Relaxed structures: P63/mmc La(0001) on Pbcn W2C(111)

12 cells of La(0001) on 3 of W2C(111), with [11-20] along [1-10]; the film is strained by +3.6% and −2.9% in the plane and −0.4% along its normal. The learned potential PET-MAD placed the film on the substrate, for up to three pairs of terminations. DFT then relaxed up to 6 Å on each side of the interface, with the rest of the substrate held and the rest of the film rigid, and the same atoms of each slab alone.

The strained slab of P63/mmc La(0001) alone (La48), relaxed in r2SCAN+rVV10:
48
Lattice="-3.1585 6.9942 0 -17.866 -6.9942 0 0 0 22.4" pbc="T T F"
La -13.204 -3.481 6.672
La -16.92 -2.916 6.705
La -7.258 -1.139 6.682
La -10.954 -0.598 6.701
La -14.789 0.004 6.676
La -18.502 0.573 6.676
La -1.283 1.144 6.661
La -5.018 1.735 6.675
La -8.821 2.316 6.669
La -12.546 2.903 6.692
La -2.878 4.693 6.67
La -6.583 5.248 6.71
La -16.829 -5.177 9.474
La -10.864 -2.865 9.478
La -14.584 -2.199 9.517
La -18.397 -1.684 9.477
La -4.906 -0.515 9.482
La -8.632 0.134 9.528
La -12.445 0.646 9.477
La -16.169 1.302 9.498
La -2.681 2.466 9.482
La -6.496 2.977 9.475
La -10.211 3.628 9.497
La -4.253 5.963 9.528
La -15.595 -5.841 12.78
La -9.64 -3.51 12.78
La -13.408 -2.927 12.78
La -17.175 -2.344 12.78
La -3.685 -1.178 12.78
La -7.452 -0.595 12.78
La -11.219 -0.012 12.78
La -14.987 0.57 12.78
La -1.497 1.736 12.78
La -5.264 2.319 12.78
La -9.031 2.902 12.78
La -3.076 5.233 12.78
La -13.583 -5.08 15.54
La -17.351 -4.497 15.54
La -7.628 -2.749 15.54
La -11.395 -2.166 15.54
La -15.163 -1.583 15.54
La -18.93 -1 15.54
La -1.673 -0.418 15.54
La -5.44 0.165 15.54
La -9.207 0.748 15.54
La -12.975 1.331 15.54
La -3.252 3.08 15.54
La -7.019 3.662 15.54

The interface (C48La48W96), relaxed in r2SCAN+rVV10:
192
Lattice="-3.1585 6.9942 0 -17.866 -6.9942 0 0 0 35.84" pbc="T T F"
W -17.972 -3.883 6.997
W -10.963 -3.882 6.997
W -7.114 3.112 6.997
W -15.807 -5.195 7.281
W -11.957 1.799 7.281
W -4.949 1.799 7.281
W -15.991 1.453 7.787
W -8.983 1.453 7.787
W -1.975 1.453 7.787
C -14.281 -4.057 7.926
C -15.872 -0.659 7.864
C -8.864 -0.659 7.864
C -1.856 -0.659 7.864
C -10.431 2.937 7.926
C -3.423 2.937 7.926
W -13.832 -0.524 8.078
W -6.824 -0.524 8.078
W -2.974 6.47 8.078
W -17.879 -0.742 8.414
W -10.871 -0.742 8.414
W -3.863 -0.742 8.414
W -15.68 -2.636 8.594
W -8.672 -2.636 8.594
W -4.822 4.358 8.594
C -17.826 -2.791 8.742
C -10.817 -2.791 8.742
C -6.968 4.203 8.742
C -16.199 -6.313 8.904
C -12.349 0.682 8.904
C -5.341 0.682 8.904
W -12.935 -2.886 9.008
W -9.085 4.108 9.008
W -2.077 4.108 9.008
W -17.668 -4.842 9.378
W -13.818 2.153 9.378
W -6.81 2.153 9.378
W -14.738 -5.18 9.899
W -10.889 1.814 9.899
W -3.88 1.814 9.899
W -15.73 -0.049 10.095
W -8.722 -0.049 10.095
W -1.713 -0.049 10.095
W -19.824 -0.374 10.66
W -12.816 -0.374 10.66
W -5.808 -0.374 10.66
W -17.622 -2.281 10.838
W -10.614 -2.281 10.838
W -6.764 4.713 10.838
C -18.132 -5.925 11.139
C -19.71 -2.439 11.081
C -12.702 -2.439 11.081
C -14.282 1.069 11.139
C -7.274 1.069 11.139
C -8.853 4.555 11.081
W -14.798 -2.555 11.292
W -7.79 -2.555 11.292
W -3.94 4.44 11.292
W -12.531 -4.45 11.653
W -8.681 2.544 11.653
W -1.673 2.544 11.653
C -14.62 -4.58 11.899
C -16.215 -1.1 11.872
C -9.207 -1.1 11.872
C -10.77 2.414 11.899
C -3.762 2.414 11.899
C -5.357 5.894 11.872
W -16.708 -4.717 12.115
W -12.858 2.277 12.115
W -5.85 2.277 12.115
W -17.674 0.344 12.359
W -10.666 0.344 12.359
W -3.657 0.344 12.359
W -14.751 0.038 12.89
W -7.743 0.038 12.89
W -0.735 0.038 12.89
W -19.581 -1.821 13.135
W -12.572 -1.83 13.136
W -5.562 -1.834 13.135
W -16.68 -2.118 13.643
W -9.673 -2.123 13.643
W -5.819 4.873 13.642
W -14.469 -4.044 13.909
W -10.617 2.945 13.906
W -3.612 2.945 13.902
C -18.13 -0.67 14.12
C -11.123 -0.677 14.119
C -4.117 -0.682 14.118
C -12.699 2.818 14.149
C -5.691 2.818 14.148
C -16.546 -4.172 14.151
W -18.626 -4.297 14.316
W -11.62 -4.295 14.332
W -7.768 2.692 14.325
W -16.383 -6.195 14.715
W -12.538 0.788 14.705
W -5.527 0.785 14.701
C -13.046 -2.857 14.921
C -14.622 0.663 14.916
C -7.608 0.655 14.914
C -0.596 0.662 14.914
C -9.189 4.129 14.919
C -2.185 4.129 14.909
W -16.705 0.545 15.13
W -9.689 0.533 15.119
W -2.675 0.53 15.109
W -14.511 -1.431 15.366
W -7.499 -1.441 15.364
W -3.643 5.559 15.365
W -18.606 -1.676 15.91
W -11.593 -1.67 15.919
W -4.593 -1.666 15.925
W -9.36 -3.56 16.19
W -16.377 -3.538 16.191
W -5.51 3.424 16.192
W -13.477 -3.859 16.724
W -9.612 3.123 16.715
W -2.609 3.127 16.706
W -18.322 -5.801 16.944
W -14.47 1.177 16.947
W -7.457 1.172 16.939
C -14.933 -2.416 17.223
C -7.916 -2.436 17.214
C -16.548 1.09 17.213
C -9.526 1.077 17.208
C -2.523 1.078 17.186
C -4.071 4.557 17.212
W -11.616 0.959 17.315
W -4.608 0.954 17.294
W -15.487 -6.018 17.37
W -16.474 -0.991 17.524
W -9.452 -1.011 17.514
W -5.608 5.979 17.493
W -13.49 -1.107 17.946
C -16.854 -4.57 18.009
C -18.477 -1.057 18.037
W -6.496 -1.113 17.957
C -12.996 2.38 18.018
C -5.982 2.371 18.02
W -2.678 5.905 17.964
C -11.438 -1.04 18.142
W -18.38 -3.211 18.209
W -11.346 -3.232 18.203
C -4.436 -1.03 18.158
W -7.483 3.764 18.199
La -4.191 3.749 19.622
La -11.26 3.797 19.628
La -15.126 -3.076 19.663
La -2.314 0.824 19.814
La -9.274 1.023 19.842
La -16.31 1.219 19.827
La -6.135 1.108 20.245
La -17.214 -5.52 20.31
La -13.168 1.119 20.266
La -18.524 -1.423 20.63
La -11.449 -1.959 20.782
La -7.845 4.924 20.762
La -1.699 2.396 23.237
La -3.305 5.782 23.225
La -9.636 -3.078 23.347
La -15.504 -5.478 23.4
La -13.621 -2.425 23.409
La -17.011 -2.034 23.438
La -7.581 -0.239 23.372
La -11.215 0.482 23.409
La -5.347 2.936 23.426
La -9.154 3.283 23.436
La -3.706 -0.446 23.476
La -15.212 1.068 23.472
La -13.407 -4.528 26.389
La -17.175 -3.945 26.389
La -7.452 -2.196 26.389
La -11.219 -1.613 26.389
La -14.987 -1.031 26.389
La -18.754 -0.448 26.389
La -1.497 0.135 26.389
La -5.264 0.718 26.389
La -9.031 1.301 26.389
La -12.799 1.884 26.389
La -3.076 3.632 26.389
La -6.843 4.215 26.389
La -17.351 -6.098 29.149
La -11.395 -3.767 29.149
La -15.163 -3.184 29.149
La -18.93 -2.601 29.149
La -5.44 -1.436 29.149
La -9.207 -0.853 29.149
La -12.975 -0.27 29.149
La -16.742 0.313 29.149
La -3.252 1.478 29.149
La -7.019 2.061 29.149
La -10.787 2.644 29.149
La -4.831 4.976 29.149

The interface (C48La48W96), relaxed in r2SCAN+rVV10:
192
Lattice="-3.1585 6.9942 0 -17.866 -6.9942 0 0 0 35.84" pbc="T T F"
W -15.702 -5.308 6.984
W -11.853 1.686 6.984
W -4.845 1.686 6.984
C -14.238 -4.026 7.532
C -15.851 -0.763 7.514
C -8.842 -0.763 7.514
W -16.067 1.338 7.495
W -9.059 1.338 7.495
W -2.051 1.338 7.495
C -10.388 2.968 7.532
C -3.38 2.968 7.532
C -4.993 6.231 7.514
W -13.825 -0.547 7.715
W -6.817 -0.547 7.715
W -2.967 6.448 7.715
W -17.87 -0.795 8.09
W -10.862 -0.795 8.09
W -3.854 -0.795 8.09
C -17.826 -2.838 8.318
C -10.818 -2.838 8.318
W -15.732 -2.717 8.285
W -8.724 -2.717 8.285
C -6.969 4.156 8.318
W -4.874 4.277 8.285
C -16.22 -6.336 8.589
C -12.37 0.659 8.589
C -5.362 0.659 8.589
W -12.868 -2.928 8.658
W -9.018 4.066 8.658
W -2.01 4.066 8.658
W -17.721 -4.817 8.878
W -13.871 2.177 8.878
W -6.863 2.177 8.878
W -14.732 -5.182 9.539
W -10.882 1.812 9.539
W -3.874 1.812 9.539
W -15.71 -0.062 9.734
W -8.702 -0.062 9.734
W -1.694 -0.062 9.734
W -19.838 -0.378 10.312
W -12.83 -0.378 10.312
W -5.822 -0.378 10.312
W -17.627 -2.286 10.521
W -10.619 -2.286 10.521
W -6.769 4.709 10.521
C -18.118 -5.89 10.723
C -19.716 -2.444 10.717
C -12.708 -2.444 10.717
C -14.268 1.104 10.723
C -7.26 1.104 10.723
C -8.858 4.55 10.717
W -14.8 -2.556 10.929
W -7.791 -2.556 10.929
W -3.942 4.438 10.929
W -12.53 -4.461 11.29
W -8.68 2.534 11.29
W -1.672 2.534 11.29
C -14.623 -4.575 11.542
C -16.208 -1.097 11.521
C -9.2 -1.097 11.521
C -10.774 2.419 11.542
C -3.765 2.419 11.542
C -5.35 5.897 11.521
W -16.72 -4.708 11.734
W -12.87 2.286 11.734
W -5.862 2.286 11.734
W -17.664 0.355 11.993
W -10.656 0.355 11.993
W -3.648 0.355 11.993
W -14.751 0.038 12.525
W -7.743 0.038 12.525
W -0.735 0.038 12.525
W -19.598 -1.817 12.762
W -12.59 -1.817 12.762
W -5.582 -1.817 12.762
W -16.677 -2.115 13.289
W -9.661 -2.112 13.288
W -5.813 4.887 13.298
W -14.475 -4.042 13.543
W -10.618 2.948 13.542
W -3.614 2.956 13.549
C -16.573 -4.189 13.739
C -12.717 2.811 13.744
C -18.131 -0.668 13.762
C -11.125 -0.676 13.757
C -4.114 -0.662 13.762
C -5.707 2.82 13.755
W -7.791 2.692 13.948
W -18.658 -4.31 13.963
W -11.649 -4.312 13.96
W -12.538 0.792 14.332
W -5.532 0.808 14.325
W -16.389 -6.197 14.359
C -7.618 0.666 14.53
C -13.054 -2.852 14.557
C -14.625 0.666 14.558
C -0.612 0.669 14.563
C -9.198 4.146 14.562
C -2.206 4.147 14.562
W -16.715 0.542 14.797
W -9.709 0.547 14.771
W -2.706 0.556 14.797
W -14.524 -1.411 14.989
W -7.522 -1.415 14.973
W -3.683 5.59 15.008
W -18.618 -1.68 15.549
W -11.594 -1.692 15.548
W -4.577 -1.685 15.543
W -16.42 -3.566 15.743
W -9.426 -3.562 15.749
W -5.614 3.451 15.77
W -13.473 -3.881 16.352
W -9.61 3.14 16.376
W -2.645 3.145 16.372
W -7.447 1.209 16.547
W -18.316 -5.828 16.611
W -14.444 1.156 16.599
C -14.955 -2.423 16.761
C -7.986 -2.433 16.762
C -4.159 4.587 16.793
W -4.629 0.997 16.929
C -16.519 1.085 16.903
C -9.514 1.095 16.857
C -2.526 1.111 16.926
W -15.453 -6.049 16.993
W -11.596 0.941 16.952
W -16.452 -0.962 17.247
W -9.472 -0.968 17.195
W -2.485 -0.92 17.327
C -16.92 -4.672 17.637
W -6.578 -1.156 17.612
C -13.056 2.366 17.615
W -13.515 -1.192 17.685
C -18.49 -1.028 17.71
C -4.526 -0.973 17.671
W -2.674 5.792 17.676
W -18.315 -3.164 17.797
W -11.374 -3.173 17.838
C -11.478 -1.002 17.789
C -6.178 2.251 17.827
W -7.514 3.894 17.924
W -15.53 -3.397 18.41
W -11.591 3.522 18.435
W -4.711 3.512 18.43
La -9 1.229 19.462
La -16.37 1.742 19.518
La -2.379 2.104 19.562
La -13.057 1.338 20.028
La -4.96 0.005 20.076
La -16.94 -5.249 20.24
La -10.534 -1.746 20.294
La -18.172 -1.443 20.297
La -4.306 5.773 20.5
La -9.823 4.369 20.563
La -14.449 -1.83 20.653
La -6.458 3.38 20.964
La -12.852 -3.251 23.336
La -10.839 -0.09 23.289
La -18.235 0.893 23.331
La -1.094 1.454 23.299
La -12.3 3.247 23.255
La -16.684 -2.686 23.405
La -7.158 -0.662 23.387
La -14.613 0.345 23.382
La -4.7 2.097 23.389
La -8.642 2.619 23.445
La -2.627 4.935 23.395
La -6.465 5.665 23.413
La -16.686 -4.785 26.346
La -10.731 -2.454 26.346
La -14.498 -1.871 26.346
La -18.266 -1.288 26.346
La -4.776 -0.122 26.346
La -8.543 0.461 26.346
La -12.31 1.043 26.346
La -16.078 1.626 26.346
La -2.588 2.792 26.346
La -6.355 3.375 26.346
La -10.122 3.958 26.346
La -4.167 6.289 26.346
La -14.674 -4.024 29.106
La -18.442 -3.442 29.106
La -8.719 -1.693 29.106
La -12.486 -1.11 29.106
La -16.254 -0.527 29.106
La -20.021 0.055 29.106
La -2.764 0.638 29.106
La -6.531 1.221 29.106
La -10.298 1.804 29.106
La -14.066 2.387 29.106
La -4.343 4.135 29.106
La -8.11 4.718 29.106
